Relaxed point defects in B7N7As3Ge3 (P-3)

Each is one defect in a periodic cell, named by the atoms that it adds and removes. Nearby atoms may have rearranged, and its site needn't be the most stable one. Unless it was free, the lattice is the bulk crystal's, which may come from another functional.

One N vacancy (As18B42Ge18N41), relaxed in r2SCAN:
119
Lattice="-9.908 -5.7204 0 19.8159 0 0 9.908 5.7204 15.5835" pbc="T T T"
N -4.414 -4.763 1.722
N 2.202 -4.805 1.736
N 8.806 -4.761 1.72
B -2.992 -4.494 1.729
B 3.608 -4.485 1.737
B 10.222 -4.492 1.734
N -0.164 -3.955 1.736
N 6.431 -3.958 1.727
N 13.042 -3.908 1.748
B -5.35 -3.681 1.744
B 1.245 -3.687 1.737
B 7.851 -3.682 1.729
N -2.536 -3.127 1.73
N 4.076 -3.134 1.724
N 10.713 -3.104 1.744
B -1.115 -2.857 1.722
B 5.496 -2.859 1.714
N 1.721 -2.325 1.724
N 8.329 -2.316 1.728
N 14.892 -2.304 1.747
B -3.477 -2.035 1.74
B 3.132 -2.037 1.727
B 9.733 -2.046 1.745
N -0.639 -1.498 1.694
N 5.967 -1.497 1.687
B 0.776 -1.23 1.715
B 7.381 -1.224 1.714
N 3.604 -0.669 1.724
N 10.249 -0.7 1.748
N 16.812 -0.68 1.731
B 5.023 -0.409 1.711
B 11.638 -0.42 1.748
B 18.238 -0.406 1.715
N 1.251 0.142 1.728
N 7.865 0.134 1.726
N 14.424 0.115 1.742
B 2.659 0.418 1.744
B 9.28 0.409 1.747
B 15.869 0.4 1.744
B 12.105 -2.847 1.752
B 13.972 -1.226 1.751
As 9.165 -3.555 5.408
As -4.041 -3.546 5.422
As 2.558 -3.545 5.412
As -0.744 -1.646 5.426
As 5.865 -1.64 5.426
As 12.467 -1.645 5.377
As 2.557 0.261 5.409
As 9.167 0.268 5.419
As 15.776 0.264 5.413
Ge 3.659 -1.641 6.531
Ge 10.271 -1.647 6.518
Ge 16.872 -1.639 6.539
Ge 6.967 0.268 6.533
Ge 13.566 0.26 6.517
Ge 20.174 0.265 6.533
Ge 10.269 2.171 6.537
Ge 16.876 2.169 6.532
Ge 23.471 2.174 6.518
Ge 3.717 -1.548 8.992
Ge 10.332 -1.544 8.992
Ge 16.922 -1.545 8.998
Ge 7.018 0.357 8.989
Ge 13.623 0.359 8.993
Ge 20.232 0.364 8.997
Ge 10.326 2.263 8.998
Ge 16.927 2.267 8.993
Ge 23.529 2.276 8.99
As 1.516 -1.548 10.106
As 8.124 -1.546 10.1
As 14.725 -1.545 10.116
As 4.816 0.364 10.096
As 11.426 0.362 10.119
As 18.027 0.36 10.107
As 8.118 2.263 10.097
As 14.726 2.268 10.107
As 21.332 2.267 10.116
N 5.022 -0.408 13.888
N 11.627 -0.408 13.912
N 18.232 -0.408 13.89
B 1.247 0.136 13.872
B 7.852 0.136 13.869
B 14.458 0.137 13.881
N 2.663 0.41 13.873
N 9.268 0.409 13.874
N 15.873 0.409 13.874
B 5.494 0.953 13.871
B 12.098 0.955 13.88
B 18.703 0.954 13.87
N 6.909 1.226 13.872
N 13.514 1.226 13.884
N 20.119 1.227 13.879
B 3.135 1.771 13.879
B 9.739 1.772 13.871
B 16.345 1.772 13.868
N 4.55 2.044 13.884
N 11.155 2.044 13.877
N 17.76 2.044 13.871
B 7.381 2.588 13.868
B 13.987 2.589 13.868
B 20.591 2.588 13.878
N 8.796 2.861 13.887
N 15.402 2.861 13.885
N 22.007 2.861 13.91
B 11.627 3.407 13.867
B 18.231 3.406 13.868
B 24.838 3.406 13.879
N 6.437 3.678 13.876
N 13.043 3.678 13.868
N 19.648 3.678 13.881
B 9.268 4.223 13.884
B 15.873 4.223 13.882
B 22.478 4.223 13.904
N 10.683 4.496 13.889
N 17.288 4.496 13.887
N 23.894 4.495 13.912
B 13.515 5.04 13.868
B 20.119 5.04 13.879
B 26.725 5.04 13.872
